Relaxed surfaces of La4Pb2Bi (I-42d)

Miller indices refer to the conventional cell with roughly a = 9.8 Å, c = 9.8 Å. A slab's termination, or an adsorbate's site, needn't be the most stable one. Unless it was free, the lattice is the bulk crystal's, which may come from another functional.

A (100) slab (6 Bi, 24 La and 12 Pb atoms, net moment 5.2 μB), relaxed in r2SCAN+rVV10 with the first 19 atoms held:
42
Lattice="9.8333 0 0 0 9.8664 0 0 0 30.4395" pbc="T T F"
Bi 2.458 0 12.05
Bi 4.917 4.933 12.05
La 1.901 6.701 12.753
La 5.474 8.098 12.753
Pb 8.604 7.4 13.3
La 9.276 0.703 13.818
La 7.932 4.23 13.818
Pb 6.146 1.25 14.516
Pb 1.229 3.683 14.516
La 3.016 0.703 15.215
La 4.359 4.23 15.215
Pb 3.687 7.4 15.733
La 0.558 6.701 16.28
La 6.817 8.098 16.28
Bi 0 0 16.983
Bi 7.375 4.933 16.983
La 6.817 1.768 17.686
La 0.558 3.165 17.686
Pb 3.687 2.467 18.233
La 0.47 3.63 8.096
Pb 3.383 2.515 8.483
La 4.277 5.575 8.97
La 3.074 9.241 8.968
Pb 1.205 6.465 9.431
Pb 6.079 8.389 9.515
La 9.171 9.215 10.375
La 7.961 5.761 10.465
Pb 8.693 2.563 10.732
La 5.603 1.778 11.095
La 1.976 3.139 11.437
La 4.26 5.627 18.588
La 3.115 9.17 18.59
Pb 1.158 6.347 19.643
Pb 6.22 8.454 19.638
La 7.771 5.509 20.211
La 9.439 9.289 20.214
Pb 8.603 2.465 20.46
La 5.506 1.484 21.178
La 1.869 3.447 21.176
Bi 2.415 0.393 21.842
Bi 4.961 4.543 21.837
La 3.687 7.401 21.761

A (100) slab (6 Bi, 24 La and 12 Pb atoms, net moment 2.7 μB), relaxed in r2SCAN+rVV10 with the first 17 atoms held:
42
Lattice="9.8333 0 0 0 9.8664 0 0 0 29.9217" pbc="T T F"
Pb 8.604 7.4 12.235
La 9.276 0.703 12.753
La 7.932 4.23 12.753
Pb 6.146 1.25 13.452
Pb 1.229 3.683 13.452
La 3.016 0.703 14.15
La 4.359 4.23 14.15
Pb 3.687 7.4 14.668
La 0.558 6.701 15.215
La 6.817 8.098 15.215
Bi 0 0 15.918
Bi 7.375 4.933 15.918
La 6.817 1.768 16.621
La 0.558 3.165 16.621
Pb 3.687 2.467 17.168
La 4.359 5.636 17.686
La 3.016 9.163 17.686
La 4.283 5.644 7.952
La 3.092 9.156 7.952
Pb 1.278 6.453 8.505
Pb 6.097 8.347 8.505
La 8.008 5.618 9.291
La 9.2 9.182 9.291
Pb 8.604 2.467 9.854
La 5.539 1.713 10.212
La 1.836 3.22 10.212
Bi 2.481 0.061 10.991
Bi 4.894 4.872 10.991
La 1.902 6.716 11.7
La 5.473 8.084 11.7
Pb 1.209 6.2 18.356
Pb 6.166 8.599 18.356
La 7.928 5.576 19.243
La 9.28 9.224 19.243
Pb 8.604 2.467 19.407
La 5.52 1.824 20.069
La 1.855 3.109 20.069
Bi 2.784 0.066 20.944
Bi 4.591 4.867 20.944
La 1.841 6.909 21.436
La 5.534 7.891 21.436
Pb 8.604 7.4 21.889

A (001) slab (6 Bi, 24 La and 12 Pb atoms, net moment 4.9 μB), relaxed in r2SCAN+rVV10 with the first 17 atoms held:
42
Lattice="9.8664 0 0 0 9.8664 0 0 0 29.8324" pbc="T T F"
La 4.23 1.768 12.179
La 5.636 8.098 12.179
Bi 4.933 4.933 12.737
La 8.098 4.23 13.294
La 1.768 5.636 13.294
Pb 1.25 2.467 13.966
Pb 8.616 7.4 13.966
La 8.098 0.703 14.637
La 1.768 9.163 14.637
Bi 4.933 0 15.195
La 4.23 3.165 15.752
La 5.636 6.701 15.752
Pb 7.4 3.683 16.424
Pb 2.467 6.184 16.424
La 0.703 3.165 17.096
La 9.163 6.701 17.096
Bi 0 0 17.653
Bi 0 0 8.002
La 6.77 0.52 8.465
La 3.096 9.346 8.465
Pb 4.049 2.478 9.017
Pb 5.818 7.389 9.017
La 6.717 4.33 9.807
La 3.149 5.536 9.807
Bi 0 4.933 10.404
La 0.692 1.821 10.683
La 9.175 8.045 10.683
Pb 7.428 1.249 11.536
Pb 2.439 8.618 11.536
La 6.679 0.693 18.227
La 3.188 9.173 18.227
Pb 3.708 2.55 18.868
Pb 6.158 7.316 18.868
La 6.781 4.155 19.631
La 3.085 5.711 19.631
Bi 0 4.933 19.993
La 0.681 1.782 20.573
La 9.186 8.084 20.573
Pb 7.51 1.055 21.41
Pb 2.356 8.811 21.41
La 4.371 1.522 21.773
La 5.495 8.344 21.773

A (211) slab (6 Bi, 24 La and 12 Pb atoms, net moment 5.5 μB), relaxed in r2SCAN+rVV10 with the first 16 atoms held:
42
Lattice="8.535 0 0 -0.0382 13.9297 0 0 0 27.691" pbc="T T F"
La 1.744 5.145 11.82
La 5.978 7.086 11.846
La 3.312 13.062 12.418
La 7.579 13.059 12.412
Bi 1.435 1.763 12.907
Pb 5.689 10.457 12.9
La 3.166 8.628 13.835
La 7.413 3.604 13.852
Pb 4.262 5.259 13.92
Bi 0 6.988 13.913
Pb 5.698 0.895 14.402
Pb 1.421 11.342 14.43
La 3.179 2.659 15.548
La 7.433 9.621 15.55
La 4.576 12.118 15.845
La 0.313 0.129 15.871
La 3.276 0.456 8.093
La 0.537 6.157 8.551
La 4.748 5.855 8.684
Pb 2.569 3.494 8.768
Bi 6.851 8.466 8.79
La 4.587 10.526 9.83
Pb 1.453 12.439 9.817
La 0.137 1.617 9.894
Bi 5.67 13.788 9.902
Pb 2.777 7.851 10.346
Pb 7.16 4.406 10.451
La 0.293 9.712 11.242
La 4.59 2.669 11.444
La 6.113 6.168 16.469
La 1.927 6.151 16.712
Pb 0.002 3.44 16.888
Bi 4.132 8.85 16.942
La 5.96 1.471 17.914
La 1.526 10.714 17.862
Pb 7.136 12.237 17.941
Bi 2.876 13.89 17.983
Pb 4.292 4.303 18.461
Pb 8.354 7.894 18.46
La 5.994 9.714 19.311
La 1.802 2.577 19.384
La 7.364 4.951 19.522

A (301) slab (8 Bi, 32 La and 16 Pb atoms, net moment 7.1 μB), relaxed in r2SCAN+rVV10 with the first 24 atoms held:
56
Lattice="9.8664 0 0 4.9332 15.553 0 0 0 27.2721" pbc="T T F"
La 5.636 4.631 11.233
La 8.098 12.409 11.229
Pb 8.616 2.715 11.329
La 5.636 0.799 11.424
La 3.165 8.574 11.429
La 9.163 5.905 11.659
Bi 4.933 11.657 11.719
Pb 7.4 15.551 11.703
La 11.635 11.963 12.563
Pb 6.184 7.377 12.888
La 1.768 2.792 13.214
Bi 4.933 3.098 14.058
La 9.163 8.85 14.117
Pb 12.333 14.757 14.074
La 3.165 6.181 14.348
Pb 8.616 12.04 14.448
La 5.636 13.956 14.352
La 8.098 2.346 14.548
La 5.636 10.124 14.543
Bi 9.866 5.429 14.838
Pb 12.333 9.323 14.821
La 9.163 15.23 14.778
La 6.701 5.735 15.681
Pb 1.25 1.15 16.007
Bi 0.194 0.18 7.821
La 4.343 5.842 8.1
Pb 7.473 11.687 8.06
La 7.826 2.661 8.221
Pb 3.49 9.078 8.207
La 10.538 10.887 8.249
La 8.25 14.835 8.319
La 10.727 6.949 8.392
La 4.382 12.268 8.509
Bi 4.702 2.44 8.587
Pb 7.634 5.898 8.585
La 1.597 2.753 9.369
Pb 11.213 13.635 9.704
La 6.734 8.889 9.763
La 14.151 15.089 10.944
Pb 2.445 5.44 10.996
Bi 9.832 9.276 10.956
La 11.652 12.154 16.327
Pb 7.235 8.516 17.185
La 4.311 2.605 17.266
La 8.035 0.075 17.433
Bi 4.977 12.587 17.385
La 10.441 7.561 17.525
La 10.572 3.846 17.65
Pb 3.543 5.819 17.734
La 8.158 11.58 17.68
Pb 7.424 3.23 17.897
La 4.063 9.214 17.892
Bi 9.801 14.652 17.992
La 6.73 15.15 18.663
Pb 10.974 10.338 18.829
La 6.458 6.001 19.153

A (112) slab (6 Bi, 24 La and 12 Pb atoms, net moment 5.6 μB), relaxed in r2SCAN+rVV10 with the first 18 atoms held:
42
Lattice="8.535 0 0 0 13.9531 0 0 0 27.3582" pbc="T T F"
La 6.863 1.748 11.5
La 2.595 8.717 11.5
La 1.14 4.241 11.839
La 5.407 6.224 11.839
La 3.826 12.212 12.368
La 8.094 12.206 12.368
Pb 1.479 0.86 12.899
Pb 5.746 9.605 12.899
La 3.997 2.735 13.852
Pb 7.152 4.348 13.89
Pb 2.884 6.117 13.89
La 8.264 7.73 13.852
Bi 5.741 0 14.399
Bi 1.473 10.465 14.399
La 8.298 1.741 15.519
La 4.03 8.724 15.519
La 6.843 11.218 15.858
La 2.575 13.2 15.858
La 3.95 10.912 8.143
La 8.217 13.506 8.143
La 6.605 5.095 8.6
La 2.337 5.37 8.6
Pb 0.243 2.735 8.766
Pb 4.511 7.73 8.766
La 2.658 0.757 9.869
La 6.925 9.708 9.869
Pb 1.422 11.402 9.893
Pb 5.69 13.016 9.893
Bi 4.297 3.513 10.404
Bi 0.03 6.952 10.404
La 5.328 5.168 16.658
La 1.06 5.297 16.658
Pb 3.031 2.543 16.931
Pb 7.299 7.922 16.931
La 5.591 0.611 17.865
La 1.324 9.854 17.865
Pb 4.258 11.431 17.923
Pb 8.526 12.987 17.923
Bi 7.375 3.378 18.424
Bi 3.108 7.087 18.424
La 1.222 1.551 19.253
La 5.489 8.913 19.253

A (310) slab (8 Bi, 32 La and 16 Pb atoms, net moment 5.4 μB), relaxed in r2SCAN+rVV10 with the first 25 atoms held:
56
Lattice="9.8333 0 0 -4.9166 15.6001 0 0 0 27.7802" pbc="T T F"
Pb 8.604 1.175 12.094
Pb 1.229 5.086 12.115
La -3.016 10.815 12.166
La 5.474 0.34 12.392
La 3.016 8.134 12.395
Bi -2.458 14.04 12.5
La 7.932 4.346 12.605
La 0.558 12.14 12.608
La 1.901 1.665 12.834
Pb 6.146 7.394 12.885
Pb 3.687 11.305 12.906
La -0.558 7.692 13.72
Bi 4.917 3.12 14.06
La 4.359 14.148 14.4
Pb -1.229 10.535 15.214
Pb 1.229 14.446 15.235
La 1.901 4.575 15.286
La 7.932 1.894 15.515
La 5.474 9.7 15.512
Bi 2.458 7.8 15.62
La 5.474 5.9 15.728
La -1.901 13.706 15.725
Pb 1.229 1.154 16.005
Pb -1.229 5.065 16.026
La 1.901 11.025 15.954
Bi 9.778 0.127 7.983
La -0.618 10.955 8.341
La 6.854 1.299 8.971
Pb 6.222 11.401 9.03
Pb 3.539 7.394 9.104
La -2.073 14.473 9.232
Bi 7.581 4.625 9.278
La 0.47 6.706 9.388
La 0.646 2.79 9.522
La 3.099 10.56 9.55
La 6.682 7.855 9.647
Pb 1.079 13.492 9.598
Pb 3.762 1.852 9.938
La 4.246 13.928 10.547
La 4.373 4.766 11.044
Bi -0.009 9.384 11.015
La 4.364 1.477 17.093
Bi 4.895 12.461 17.116
La -0.544 7.885 17.536
Pb 3.676 4.391 18.243
La 0.537 3.528 18.463
Pb 6.16 8.305 18.545
La -1.787 11.241 18.55
La 1.788 13.966 18.471
La 3.036 7.468 18.768
La -4.402 15.153 18.752
Bi 7.601 1.586 18.86
La 6.775 4.823 18.963
Pb -1.342 14.41 18.997
Pb 1.318 10.343 19.11
La 4.332 10.853 19.769

A (103) slab (8 Bi, 32 La and 16 Pb atoms, net moment 6.7 μB), relaxed in r2SCAN+rVV10 with the first 25 atoms held:
56
Lattice="9.8664 0 0 4.9332 15.5949 0 0 0 27.7219" pbc="T T F"
La 1.768 0.46 12.124
Pb 7.4 6.224 12.092
Bi 9.866 10.107 12.097
La 5.636 3.148 12.406
La 13.031 10.95 12.404
Pb 6.184 12.835 12.486
La 10.57 6.928 12.566
La 13.031 14.72 12.567
La 6.701 9.615 12.848
Pb 2.467 3.851 12.88
Bi 9.866 15.564 12.875
La 9.163 3.571 13.681
Pb 3.683 8.154 14.041
La 9.163 12.736 14.402
Bi 9.866 0.744 15.208
La 6.701 6.692 15.234
Pb 12.333 12.456 15.202
La 3.165 1.587 15.515
La 10.57 9.38 15.517
Pb 6.184 3.472 15.596
La 3.165 5.357 15.678
La 5.636 13.159 15.676
La 6.701 0.252 15.958
Bi 9.866 6.2 15.985
Pb 7.4 10.083 15.991
Pb 8.645 11.126 8.051
La 9.272 0.252 8.376
La 11.578 9.923 8.957
Pb 7.38 15.493 9.002
Bi 5.043 3.93 9.08
La 5.782 12.444 9.239
La 8.149 4.619 9.392
Pb 10.882 6.601 9.353
La 5.559 0.735 9.533
La 8.017 8.445 9.486
Pb 12.422 13.331 9.589
La 1.901 3.403 9.681
Bi 4.859 9.407 9.875
La 9.231 12.919 10.556
Pb 8.628 1.902 10.982
La 4.225 6.523 11.086
La 4.258 9.728 17.033
Pb 8.652 14.381 17.116
La 9.108 3.395 17.515
Bi 5.027 6.85 18.308
La 11.782 12.95 18.387
Pb 2.339 3.067 18.474
La 8.192 7.729 18.471
La 5.609 15.575 18.588
La 5.545 3.658 18.685
Pb 10.861 9.754 18.746
La 8.109 11.659 18.702
La 11.697 6.499 18.873
Bi 5.017 12.372 18.968
Pb 7.474 0.875 19.113
La 4.334 0.659 19.569

A (321) slab (8 Bi, 32 La and 16 Pb atoms, net moment 7.4 μB), relaxed in r2SCAN+rVV10 with the first 27 atoms held:
56
Lattice="8.535 0 0 -2.9087 21.2712 0 0 0 27.6661" pbc="T T F"
Pb 2.827 6.094 11.795
La 4.543 8.858 11.768
La 4.601 0.766 11.937
Pb 1.392 10.47 12.148
Pb 2.818 15.767 12.129
La 0.441 18.417 12.149
La 4.709 18.415 12.142
Bi 5.665 12.17 12.468
La 1.744 3.163 12.7
La 0.295 13.794 12.701
La 5.978 5.063 13.093
Bi -1.473 20.907 13.127
La 0.309 7.609 13.254
Pb -1.449 16.347 13.8
La 7.413 1.265 14.404
Pb 2.789 19.772 14.431
La 4.563 14.444 14.574
Pb 4.262 2.877 14.784
Pb 5.689 8.174 14.766
La -0.956 10.821 14.779
La 3.312 10.824 14.785
Bi 0 4.576 15.104
La 3.166 6.201 15.337
La 1.706 16.841 15.336
La 5.94 18.741 15.729
Bi 1.397 13.314 15.763
La 3.179 0.016 15.89
La 0.33 20.547 8.215
La 1.594 16.429 9.215
Pb 0.072 13.598 9.289
Pb 2.607 2.164 9.449
Pb -1.437 18.206 9.479
La 4.776 4.532 9.732
La 0.567 4.834 9.723
Bi 2.797 19.598 9.823
La 0.147 0.078 10.154
La -1.046 10.734 10.153
Bi 6.944 7.193 10.35
La 3.031 12.659 10.451
La 6.075 15.236 10.545
Pb 7.133 2.733 11.187
Pb 1.334 8.788 16.368
La -1.294 14.98 16.998
La 7.479 6.806 17.122
Pb 5.547 12.093 17.06
Pb -0.015 0.556 17.381
Pb 4.29 16.547 17.431
La 6.18 3.081 17.497
La 2.058 3.239 17.58
La 4.249 8.97 17.713
Bi 0.017 18.139 17.769
La 3.032 19.727 17.953
Bi 4.514 5.76 18.34
La 3.221 13.755 18.27
Pb 4.175 1.029 18.949
La -1.124 20.467 19.53
